Relaxed structures: P6/mmm TaB2(0001) on R-3m CdCl2(0001)

12 cells of TaB2(0001) on 7 of CdCl2(0001), with [01-10] along [41-50]; the film is strained by −4.8% and −4.8% in the plane and +4.8% along its normal. The learned potential PET-MAD placed the film on the substrate, for up to three pairs of terminations. DFT then relaxed up to 6 Å on each side of the interface, with the rest of the substrate held and the rest of the film rigid, and the same atoms of each slab alone.

The interface (96 B, 28 Cd, 56 Cl and 48 Ta atoms), relaxed in r2SCAN+rVV10:
228
Lattice="-1.9201 9.977 0 -7.6803 -6.6513 0 0 0 50.4" pbc="T T F"
Cl -7.683 -2.219 7.482
Cl -3.843 -2.219 7.482
Cl -5.763 1.107 7.482
Cl -1.923 1.107 7.482
Cl -7.683 4.432 7.482
Cl -3.843 4.432 7.482
Cl -1.923 7.758 7.482
Cd -5.762 -3.326 8.925
Cd -7.682 -0.001 8.925
Cd -3.842 -0.001 8.925
Cd -0.002 -0.001 8.925
Cd -5.762 3.325 8.925
Cd -1.922 3.325 8.925
Cd -3.842 6.65 8.925
Cl -7.683 -4.435 10.361
Cl -5.763 -1.109 10.361
Cl -1.923 -1.109 10.361
Cl -7.683 2.217 10.361
Cl -3.843 2.217 10.361
Cl -5.763 5.542 10.361
Cl -1.923 5.542 10.361
Cl -5.76 -3.326 13.323
Cl -7.68 0 13.323
Cl -3.84 0 13.323
Cl 0 0 13.323
Cl -5.76 3.326 13.323
Cl -1.92 3.326 13.323
Cl -3.84 6.651 13.323
Cd -7.68 -4.434 14.762
Cd -5.76 -1.109 14.762
Cd -1.92 -1.109 14.762
Cd -7.68 2.217 14.762
Cd -3.84 2.217 14.762
Cd -5.76 5.543 14.762
Cd -1.92 5.543 14.762
Cl -7.68 -2.217 16.202
Cl -3.84 -2.217 16.202
Cl -5.76 1.109 16.202
Cl -1.92 1.109 16.202
Cl -7.68 4.434 16.202
Cl -3.84 4.434 16.202
Cl -1.92 7.76 16.202
Cl -7.68 -4.434 19.115
Cl -5.76 -1.109 19.115
Cl -1.92 -1.109 19.115
Cl -7.68 2.217 19.115
Cl -3.84 2.217 19.115
Cl -5.76 5.543 19.115
Cl -1.92 5.543 19.115
Cd -7.68 -2.217 20.554
Cd -3.84 -2.217 20.554
Cd -5.76 1.109 20.554
Cd -1.92 1.109 20.554
Cd -7.68 4.434 20.554
Cd -3.84 4.434 20.554
Cd -1.92 7.76 20.554
Cl -5.76 -3.326 21.994
Cl -7.68 0 21.994
Cl -3.84 0 21.994
Cl 0 0 21.994
Cl -5.76 3.326 21.994
Cl -1.92 3.326 21.994
Cl -3.84 6.651 21.994
Cl -3.843 -2.204 24.948
Cl -1.833 1.131 24.948
Cl -7.649 -2.222 24.953
Cl -5.764 1.089 24.954
Cl -7.646 4.443 24.969
Cl -3.808 4.441 24.98
Cl -1.895 7.711 24.988
Cd -3.826 0.004 26.327
Cd -5.738 -3.3 26.404
Cd -7.66 -0.034 26.431
Cd -9.558 3.331 26.389
Cd -5.73 3.328 26.382
Cd -1.861 3.307 26.403
Cd -3.811 6.646 26.406
Cl -1.918 -1.087 27.802
Cl -7.663 2.217 27.843
Cl -3.808 2.175 27.812
Cl -1.841 5.429 27.947
Cl -5.727 5.608 27.871
Cl -7.573 -4.399 27.953
Cl -5.795 -1.115 27.961
Ta -7.211 -4.026 30.85
Ta -6.227 -1.239 30.837
Ta -4.312 -3.473 30.928
Ta -1.449 4.869 30.87
Ta -3.353 -0.69 30.98
Ta -0.487 -0.137 31.003
Ta -8.157 0.988 30.968
Ta -5.274 1.533 30.992
Ta -2.41 2.082 30.968
Ta -7.201 3.74 30.993
Ta -4.319 4.301 31.003
Ta -3.361 7.075 31.003
B -5.93 -2.903 32.537
B -7.518 -2.349 32.526
B -7.829 -0.702 32.547
B -6.885 -5.662 32.579
B -5.614 -4.555 32.566
B -3.05 -2.355 32.592
B -4.658 -1.804 32.562
B -1.766 -1.243 32.605
B -4.965 -0.149 32.574
B -6.559 0.404 32.569
B -2.078 0.426 32.598
B -3.684 0.972 32.596
B -0.799 1.547 32.575
B -6.878 2.074 32.598
B -8.48 2.641 32.599
B -3.991 2.639 32.601
B -5.602 3.193 32.603
B -1.107 3.204 32.55
B -2.707 3.753 32.58
B -5.928 4.861 32.594
B -3.026 5.408 32.588
B -4.646 5.963 32.597
B -1.748 6.508 32.579
B -2.075 8.175 32.601
Ta -7.2 -4.004 34.322
Ta -4.329 -3.456 34.328
Ta -6.244 -1.25 34.323
Ta -3.367 -0.694 34.32
Ta -0.48 -0.13 34.316
Ta -8.157 0.964 34.316
Ta -5.28 1.524 34.317
Ta -2.394 2.091 34.32
Ta -7.203 3.754 34.315
Ta -4.316 4.305 34.321
Ta -1.431 4.853 34.328
Ta -3.36 7.066 34.32
B -6.88 -5.676 36.071
B -5.6 -4.568 36.071
B -5.92 -2.905 36.071
B -7.52 -2.351 36.071
B -3.04 -2.351 36.071
B -4.64 -1.797 36.071
B -1.76 -1.242 36.071
B -7.84 -0.688 36.071
B -4.96 -0.134 36.071
B -6.56 0.421 36.071
B -2.08 0.42 36.071
B -3.68 0.975 36.071
B -0.8 1.529 36.071
B -6.88 2.083 36.071
B -8.48 2.638 36.071
B -4 2.638 36.071
B -5.6 3.192 36.071
B -1.12 3.192 36.071
B -2.72 3.746 36.071
B -5.92 4.855 36.071
B -3.04 5.409 36.071
B -4.64 5.963 36.071
B -1.76 6.517 36.071
B -2.08 8.18 36.071
Ta -7.2 -4.014 37.806
Ta -4.32 -3.459 37.806
Ta -6.24 -1.242 37.806
Ta -3.36 -0.688 37.806
Ta -0.48 -0.134 37.806
Ta -8.16 0.975 37.806
Ta -5.28 1.529 37.806
Ta -2.4 2.083 37.806
Ta -7.2 3.746 37.806
Ta -4.32 4.3 37.806
Ta -1.44 4.855 37.806
Ta -3.36 7.072 37.806
B -6.881 -5.676 39.534
B -5.6 -4.568 39.534
B -5.921 -2.904 39.534
B -7.52 -2.351 39.534
B -3.041 -2.35 39.534
B -4.64 -1.796 39.534
B -1.76 -1.242 39.534
B -7.841 -0.687 39.534
B -4.961 -0.133 39.534
B -6.56 0.421 39.534
B -2.081 0.421 39.534
B -3.68 0.975 39.534
B -0.8 1.529 39.534
B -6.881 2.084 39.534
B -8.48 2.638 39.534
B -4.001 2.638 39.534
B -5.6 3.192 39.534
B -1.121 3.193 39.534
B -2.72 3.747 39.534
B -5.921 4.855 39.534
B -3.041 5.41 39.534
B -4.64 5.964 39.534
B -1.76 6.518 39.534
B -2.081 8.181 39.534
Ta -7.199 -4.015 41.27
Ta -4.319 -3.461 41.27
Ta -6.239 -1.244 41.27
Ta -3.359 -0.689 41.27
Ta -0.478 -0.135 41.27
Ta -8.159 0.974 41.27
Ta -5.279 1.528 41.27
Ta -2.399 2.082 41.27
Ta -7.199 3.745 41.27
Ta -4.319 4.299 41.27
Ta -1.438 4.853 41.27
Ta -3.359 7.071 41.27
B -6.878 -5.679 42.964
B -5.597 -4.569 42.965
B -5.917 -2.907 42.964
B -7.517 -2.352 42.965
B -3.037 -2.353 42.964
B -4.637 -1.798 42.965
B -1.757 -1.243 42.965
B -7.838 -0.69 42.964
B -4.957 -0.136 42.964
B -6.557 0.419 42.965
B -2.077 0.418 42.964
B -3.677 0.974 42.965
B -0.797 1.528 42.965
B -6.878 2.081 42.964
B -8.477 2.636 42.965
B -3.997 2.635 42.964
B -5.597 3.191 42.965
B -1.117 3.19 42.964
B -2.717 3.745 42.965
B -5.917 4.852 42.964
B -3.037 5.407 42.964
B -4.637 5.962 42.965
B -1.757 6.516 42.965
B -2.077 8.178 42.964

The strained slab of P6/mmm TaB2(0001) alone (96 B and 48 Ta atoms), relaxed in r2SCAN+rVV10:
144
Lattice="-1.9201 9.977 0 -7.6803 -6.6513 0 0 0 25.6" pbc="T T F"
Ta -7.197 -4.013 6.753
Ta -4.317 -3.458 6.753
Ta -6.237 -1.241 6.753
Ta -3.357 -0.687 6.753
Ta -0.477 -0.133 6.753
Ta -8.157 0.976 6.753
Ta -5.277 1.53 6.753
Ta -2.397 2.084 6.753
Ta -7.197 3.747 6.753
Ta -4.317 4.302 6.753
Ta -1.437 4.856 6.753
Ta -3.357 7.073 6.753
B -6.875 -5.676 8.384
B -5.599 -4.566 8.384
B -5.915 -2.905 8.384
B -3.035 -2.35 8.384
B -7.519 -2.349 8.384
B -4.639 -1.795 8.384
B -1.759 -1.24 8.384
B -7.835 -0.688 8.384
B -4.955 -0.133 8.384
B -6.559 0.422 8.384
B -2.075 0.421 8.384
B -3.679 0.977 8.384
B -0.799 1.531 8.384
B -6.875 2.084 8.384
B -8.479 2.639 8.384
B -3.995 2.638 8.384
B -5.599 3.194 8.384
B -1.115 3.192 8.384
B -2.719 3.748 8.384
B -5.915 4.855 8.384
B -3.035 5.409 8.384
B -4.639 5.965 8.384
B -1.759 6.519 8.384
B -2.075 8.181 8.384
Ta -7.197 -4.013 10.127
Ta -4.317 -3.458 10.127
Ta -6.237 -1.241 10.127
Ta -3.357 -0.687 10.127
Ta -0.477 -0.133 10.127
Ta -8.157 0.976 10.127
Ta -5.277 1.53 10.127
Ta -2.397 2.084 10.127
Ta -7.197 3.747 10.127
Ta -4.317 4.301 10.127
Ta -1.437 4.856 10.127
Ta -3.357 7.073 10.127
B -6.877 -5.675 11.877
B -5.597 -4.567 11.877
B -5.917 -2.904 11.877
B -7.517 -2.35 11.877
B -3.037 -2.35 11.877
B -4.637 -1.795 11.877
B -1.757 -1.241 11.877
B -7.837 -0.687 11.877
B -4.957 -0.133 11.877
B -6.557 0.422 11.877
B -2.077 0.422 11.877
B -3.677 0.976 11.877
B -0.797 1.53 11.877
B -6.877 2.084 11.877
B -8.477 2.639 11.877
B -3.997 2.639 11.877
B -5.597 3.193 11.877
B -1.117 3.193 11.877
B -2.717 3.747 11.877
B -5.917 4.856 11.877
B -3.037 5.41 11.877
B -4.637 5.965 11.877
B -1.757 6.519 11.877
B -2.077 8.182 11.877
Ta -7.197 -4.013 13.612
Ta -4.317 -3.458 13.612
Ta -6.237 -1.241 13.612
Ta -3.357 -0.687 13.612
Ta -0.477 -0.133 13.612
Ta -8.157 0.976 13.612
Ta -5.277 1.53 13.612
Ta -2.397 2.084 13.612
Ta -7.197 3.747 13.612
Ta -4.317 4.302 13.612
Ta -1.437 4.856 13.612
Ta -3.357 7.073 13.612
B -6.878 -5.675 15.34
B -5.597 -4.566 15.34
B -5.918 -2.903 15.34
B -7.517 -2.349 15.34
B -3.038 -2.349 15.34
B -4.637 -1.795 15.34
B -1.757 -1.241 15.34
B -7.838 -0.686 15.34
B -4.958 -0.132 15.34
B -6.557 0.422 15.34
B -2.078 0.423 15.34
B -3.677 0.976 15.34
B -0.797 1.531 15.34
B -6.878 2.085 15.34
B -8.477 2.639 15.34
B -3.998 2.64 15.34
B -5.597 3.193 15.34
B -1.118 3.194 15.34
B -2.717 3.748 15.34
B -5.918 4.857 15.34
B -3.038 5.411 15.34
B -4.637 5.965 15.34
B -1.757 6.519 15.34
B -2.078 8.182 15.34
Ta -7.196 -4.014 17.076
Ta -4.316 -3.459 17.076
Ta -6.236 -1.242 17.076
Ta -3.355 -0.688 17.076
Ta -0.475 -0.134 17.076
Ta -8.156 0.975 17.076
Ta -5.276 1.529 17.076
Ta -2.396 2.083 17.076
Ta -7.196 3.746 17.076
Ta -4.316 4.3 17.076
Ta -1.435 4.855 17.076
Ta -3.356 7.072 17.076
B -6.874 -5.677 18.769
B -5.594 -4.568 18.771
B -5.914 -2.906 18.769
B -7.514 -2.351 18.771
B -3.034 -2.352 18.769
B -4.634 -1.797 18.771
B -1.754 -1.242 18.771
B -7.834 -0.689 18.769
B -4.954 -0.135 18.769
B -6.554 0.421 18.771
B -2.074 0.419 18.769
B -3.674 0.975 18.771
B -0.794 1.529 18.771
B -6.874 2.082 18.769
B -8.474 2.638 18.771
B -3.994 2.637 18.769
B -5.594 3.192 18.771
B -1.114 3.191 18.769
B -2.714 3.746 18.771
B -5.914 4.854 18.769
B -3.034 5.408 18.769
B -4.634 5.963 18.771
B -1.754 6.517 18.771
B -2.074 8.179 18.769

The interface (96 B, 28 Cd, 56 Cl and 48 Ta atoms), relaxed in r2SCAN+rVV10:
228
Lattice="-1.9201 9.977 0 -7.6803 -6.6513 0 0 0 50.4" pbc="T T F"
Cl -7.683 -2.219 7.424
Cl -3.843 -2.219 7.424
Cl -5.763 1.107 7.424
Cl -1.923 1.107 7.424
Cl -7.683 4.432 7.424
Cl -3.843 4.432 7.424
Cl -1.923 7.758 7.424
Cd -5.762 -3.326 8.867
Cd -7.682 -0.001 8.867
Cd -3.842 -0.001 8.867
Cd -0.002 -0.001 8.867
Cd -5.762 3.325 8.867
Cd -1.922 3.325 8.867
Cd -3.842 6.65 8.867
Cl -7.683 -4.435 10.303
Cl -5.763 -1.109 10.303
Cl -1.923 -1.109 10.303
Cl -7.683 2.217 10.303
Cl -3.843 2.217 10.303
Cl -5.763 5.542 10.303
Cl -1.923 5.542 10.303
Cl -5.76 -3.326 13.265
Cl -7.68 0 13.265
Cl -3.84 0 13.265
Cl 0 0 13.265
Cl -5.76 3.326 13.265
Cl -1.92 3.326 13.265
Cl -3.84 6.651 13.265
Cd -7.68 -4.434 14.704
Cd -5.76 -1.109 14.704
Cd -1.92 -1.109 14.704
Cd -7.68 2.217 14.704
Cd -3.84 2.217 14.704
Cd -5.76 5.543 14.704
Cd -1.92 5.543 14.704
Cl -7.68 -2.217 16.143
Cl -3.84 -2.217 16.143
Cl -5.76 1.109 16.143
Cl -1.92 1.109 16.143
Cl -7.68 4.434 16.143
Cl -3.84 4.434 16.143
Cl -1.92 7.76 16.143
Cl -7.68 -4.434 19.057
Cl -5.76 -1.109 19.057
Cl -1.92 -1.109 19.057
Cl -7.68 2.217 19.057
Cl -3.84 2.217 19.057
Cl -5.76 5.543 19.057
Cl -1.92 5.543 19.057
Cd -7.68 -2.217 20.496
Cd -3.84 -2.217 20.496
Cd -5.76 1.109 20.496
Cd -1.92 1.109 20.496
Cd -7.68 4.434 20.496
Cd -3.84 4.434 20.496
Cd -1.92 7.76 20.496
Cl -5.76 -3.326 21.935
Cl -7.68 0 21.935
Cl -3.84 0 21.935
Cl 0 0 21.935
Cl -5.76 3.326 21.935
Cl -1.92 3.326 21.935
Cl -3.84 6.651 21.935
Cl -7.646 -2.221 24.862
Cl -3.805 -2.219 24.862
Cl -5.728 1.106 24.861
Cl -1.885 1.108 24.868
Cl -7.646 4.43 24.868
Cl -3.807 4.432 24.868
Cl -1.889 7.757 24.868
Cd -5.724 -3.324 26.292
Cd -7.642 -0.007 26.292
Cd -3.81 -0.004 26.291
Cd -9.566 3.323 26.299
Cd -5.728 3.324 26.296
Cd -1.886 3.321 26.298
Cd -3.804 6.65 26.298
Cl -7.639 -4.434 27.727
Cl -5.723 -1.112 27.732
Cl -1.892 -1.106 27.727
Cl -7.645 2.207 27.726
Cl -3.814 2.211 27.725
Cl -5.724 5.548 27.726
Cl -1.878 5.536 27.726
B -5.331 -2.79 31.043
B -6.933 -2.235 31.044
B -4.051 -1.681 31.042
B -7.252 -0.571 31.044
B -4.37 -0.017 31.042
B -5.972 0.538 31.043
B -3.091 1.091 31.05
B -7.892 -5.007 31.056
B -8.212 -3.343 31.051
B -8.852 -0.016 31.051
B -1.49 0.537 31.052
B -9.172 1.645 31.052
B -6.29 2.2 31.05
B -7.893 2.755 31.056
B -3.41 2.755 31.055
B -5.012 3.309 31.052
B -2.132 3.862 31.052
B -8.211 4.416 31.052
B -5.33 4.969 31.055
B -6.933 5.525 31.051
B -2.452 5.525 31.056
B -4.051 6.08 31.052
B -4.37 7.741 31.05
B -3.09 8.851 31.055
Ta -6.612 -3.897 32.745
Ta -8.531 -1.68 32.746
Ta -5.651 -1.126 32.739
Ta -2.771 -0.572 32.744
Ta -7.571 1.092 32.745
Ta -4.691 1.645 32.744
Ta -1.811 2.2 32.749
Ta -6.611 3.862 32.749
Ta -5.652 6.633 32.745
Ta -2.771 7.188 32.749
Ta -9.491 3.308 32.751
Ta -3.731 4.417 32.75
B -7.891 -5.006 34.461
B -8.211 -3.342 34.459
B -5.332 -2.788 34.458
B -6.931 -2.234 34.458
B -4.051 -1.68 34.458
B -7.251 -0.572 34.458
B -8.85 -0.018 34.459
B -4.372 -0.018 34.458
B -5.97 0.536 34.458
B -1.492 0.537 34.46
B -3.091 1.09 34.459
B -9.172 1.645 34.46
B -6.291 2.199 34.459
B -7.89 2.754 34.461
B -3.412 2.753 34.461
B -5.011 3.308 34.46
B -2.131 3.862 34.46
B -8.212 4.417 34.46
B -5.332 4.971 34.461
B -6.931 5.526 34.46
B -2.451 5.526 34.461
B -4.051 6.08 34.46
B -4.373 7.743 34.459
B -3.091 8.85 34.461
Ta -6.611 -3.897 36.199
Ta -8.531 -1.68 36.199
Ta -5.651 -1.126 36.199
Ta -2.771 -0.572 36.199
Ta -7.571 1.091 36.199
Ta -4.691 1.645 36.199
Ta -1.811 2.2 36.199
Ta -9.491 3.308 36.199
Ta -6.611 3.862 36.199
Ta -3.731 4.417 36.199
Ta -5.651 6.634 36.199
Ta -2.771 7.188 36.199
B -7.891 -5.006 37.934
B -8.211 -3.343 37.934
B -5.331 -2.789 37.934
B -6.931 -2.235 37.934
B -4.051 -1.68 37.934
B -7.251 -0.572 37.934
B -8.851 -0.018 37.934
B -4.371 -0.018 37.934
B -5.971 0.537 37.934
B -1.491 0.537 37.934
B -3.091 1.091 37.934
B -9.171 1.645 37.934
B -6.291 2.2 37.934
B -7.891 2.754 37.934
B -3.411 2.754 37.934
B -5.011 3.308 37.934
B -2.131 3.862 37.934
B -8.211 4.417 37.934
B -5.331 4.971 37.934
B -6.931 5.525 37.934
B -2.451 5.525 37.934
B -4.051 6.08 37.934
B -4.371 7.742 37.934
B -3.091 8.851 37.934
Ta -6.611 -3.9 39.692
Ta -8.531 -1.683 39.692
Ta -5.651 -1.128 39.692
Ta -2.771 -0.574 39.692
Ta -7.571 1.089 39.692
Ta -4.691 1.643 39.692
Ta -1.811 2.197 39.692
Ta -9.491 3.306 39.692
Ta -6.611 3.86 39.692
Ta -3.731 4.415 39.692
Ta -5.651 6.632 39.692
Ta -2.771 7.186 39.692
B -7.891 -5.007 41.374
B -8.211 -3.343 41.376
B -5.331 -2.789 41.376
B -6.931 -2.236 41.374
B -4.051 -1.681 41.374
B -7.251 -0.572 41.376
B -8.851 -0.018 41.374
B -4.371 -0.018 41.376
B -5.971 0.536 41.374
B -1.49 0.537 41.376
B -3.091 1.09 41.374
B -9.171 1.645 41.376
B -6.291 2.199 41.376
B -7.891 2.753 41.374
B -3.411 2.754 41.376
B -5.011 3.307 41.374
B -2.131 3.862 41.374
B -8.211 4.417 41.376
B -5.331 4.971 41.376
B -6.931 5.524 41.374
B -2.451 5.525 41.376
B -4.051 6.079 41.374
B -4.371 7.742 41.376
B -3.091 8.85 41.374
Ta -6.611 -3.898 42.978
Ta -8.531 -1.681 42.978
Ta -5.651 -1.126 42.978
Ta -2.771 -0.572 42.978
Ta -7.571 1.091 42.978
Ta -4.691 1.645 42.978
Ta -1.811 2.199 42.978
Ta -9.491 3.308 42.978
Ta -6.611 3.862 42.978
Ta -3.731 4.417 42.978
Ta -5.651 6.634 42.978
Ta -2.771 7.188 42.978

The strained slab of P6/mmm TaB2(0001) alone (96 B and 48 Ta atoms), relaxed in r2SCAN+rVV10:
144
Lattice="-1.9201 9.977 0 -7.6803 -6.6513 0 0 0 25.6" pbc="T T F"
B -7.893 -5.005 6.838
B -8.211 -3.343 6.838
B -5.331 -2.789 6.838
B -6.933 -2.234 6.838
B -4.052 -1.68 6.838
B -7.251 -0.571 6.838
B -8.853 -0.017 6.838
B -4.371 -0.017 6.838
B -5.973 0.538 6.838
B -1.491 0.537 6.837
B -3.092 1.092 6.838
B -9.171 1.646 6.838
B -6.291 2.2 6.838
B -7.893 2.755 6.838
B -3.411 2.754 6.838
B -5.013 3.309 6.838
B -2.132 3.863 6.838
B -8.211 4.418 6.838
B -5.331 4.971 6.838
B -6.932 5.526 6.838
B -2.451 5.526 6.838
B -4.053 6.081 6.838
B -4.371 7.743 6.838
B -3.092 8.852 6.838
Ta -6.612 -3.897 8.535
Ta -8.532 -1.68 8.535
Ta -5.652 -1.125 8.535
Ta -2.772 -0.571 8.535
Ta -7.572 1.092 8.535
Ta -4.692 1.646 8.535
Ta -1.812 2.2 8.535
Ta -9.492 3.309 8.535
Ta -6.612 3.863 8.535
Ta -3.732 4.417 8.535
Ta -5.652 6.635 8.535
Ta -2.772 7.189 8.535
B -7.892 -5.005 10.249
B -8.213 -3.342 10.249
B -5.332 -2.788 10.249
B -6.932 -2.234 10.249
B -4.051 -1.68 10.249
B -7.253 -0.571 10.249
B -8.852 -0.017 10.249
B -4.372 -0.017 10.249
B -5.972 0.537 10.249
B -1.492 0.538 10.249
B -3.091 1.092 10.249
B -9.172 1.646 10.249
B -6.292 2.201 10.249
B -7.892 2.755 10.249
B -3.412 2.755 10.249
B -5.012 3.309 10.249
B -2.131 3.863 10.249
B -8.213 4.418 10.249
B -5.332 4.972 10.249
B -6.932 5.526 10.249
B -2.452 5.526 10.249
B -4.051 6.08 10.249
B -4.372 7.743 10.249
B -3.091 8.852 10.249
Ta -6.612 -3.897 11.989
Ta -8.532 -1.679 11.989
Ta -5.652 -1.125 11.989
Ta -2.772 -0.571 11.989
Ta -7.572 1.092 11.989
Ta -4.692 1.646 11.989
Ta -1.812 2.2 11.989
Ta -9.492 3.309 11.989
Ta -6.612 3.863 11.989
Ta -3.732 4.418 11.989
Ta -5.652 6.635 11.989
Ta -2.772 7.189 11.989
B -7.892 -5.005 13.724
B -8.212 -3.342 13.724
B -5.332 -2.788 13.724
B -6.932 -2.234 13.724
B -4.052 -1.679 13.724
B -7.252 -0.571 13.724
B -8.852 -0.017 13.724
B -4.372 -0.017 13.724
B -5.972 0.538 13.724
B -1.492 0.538 13.724
B -3.092 1.092 13.724
B -9.172 1.646 13.724
B -6.292 2.2 13.724
B -7.892 2.755 13.724
B -3.412 2.755 13.724
B -5.012 3.309 13.724
B -2.132 3.863 13.724
B -8.212 4.418 13.724
B -5.332 4.972 13.724
B -6.932 5.526 13.724
B -2.452 5.526 13.724
B -4.052 6.081 13.724
B -4.372 7.743 13.724
B -3.092 8.852 13.724
Ta -6.612 -3.899 15.482
Ta -8.532 -1.682 15.482
Ta -5.652 -1.127 15.482
Ta -2.772 -0.573 15.482
Ta -7.572 1.09 15.482
Ta -4.692 1.644 15.482
Ta -1.812 2.198 15.482
Ta -9.492 3.307 15.482
Ta -6.612 3.861 15.482
Ta -3.732 4.415 15.482
Ta -5.652 6.632 15.482
Ta -2.772 7.187 15.482
B -7.892 -5.006 17.165
B -8.212 -3.342 17.166
B -5.332 -2.788 17.166
B -6.932 -2.235 17.165
B -4.052 -1.68 17.165
B -7.252 -0.571 17.166
B -8.852 -0.018 17.165
B -4.372 -0.017 17.166
B -5.972 0.537 17.165
B -1.491 0.537 17.166
B -3.092 1.091 17.165
B -9.172 1.646 17.166
B -6.292 2.2 17.166
B -7.892 2.754 17.165
B -3.412 2.755 17.166
B -5.012 3.308 17.165
B -2.132 3.862 17.165
B -8.212 4.417 17.166
B -5.332 4.972 17.166
B -6.932 5.525 17.165
B -2.451 5.526 17.166
B -4.052 6.08 17.165
B -4.372 7.743 17.166
B -3.092 8.851 17.165
Ta -6.612 -3.897 18.769
Ta -8.532 -1.68 18.769
Ta -5.652 -1.125 18.769
Ta -2.772 -0.571 18.769
Ta -7.572 1.092 18.769
Ta -4.692 1.646 18.769
Ta -1.812 2.2 18.769
Ta -9.492 3.309 18.769
Ta -6.612 3.863 18.769
Ta -3.732 4.418 18.769
Ta -5.652 6.635 18.769
Ta -2.772 7.189 18.769
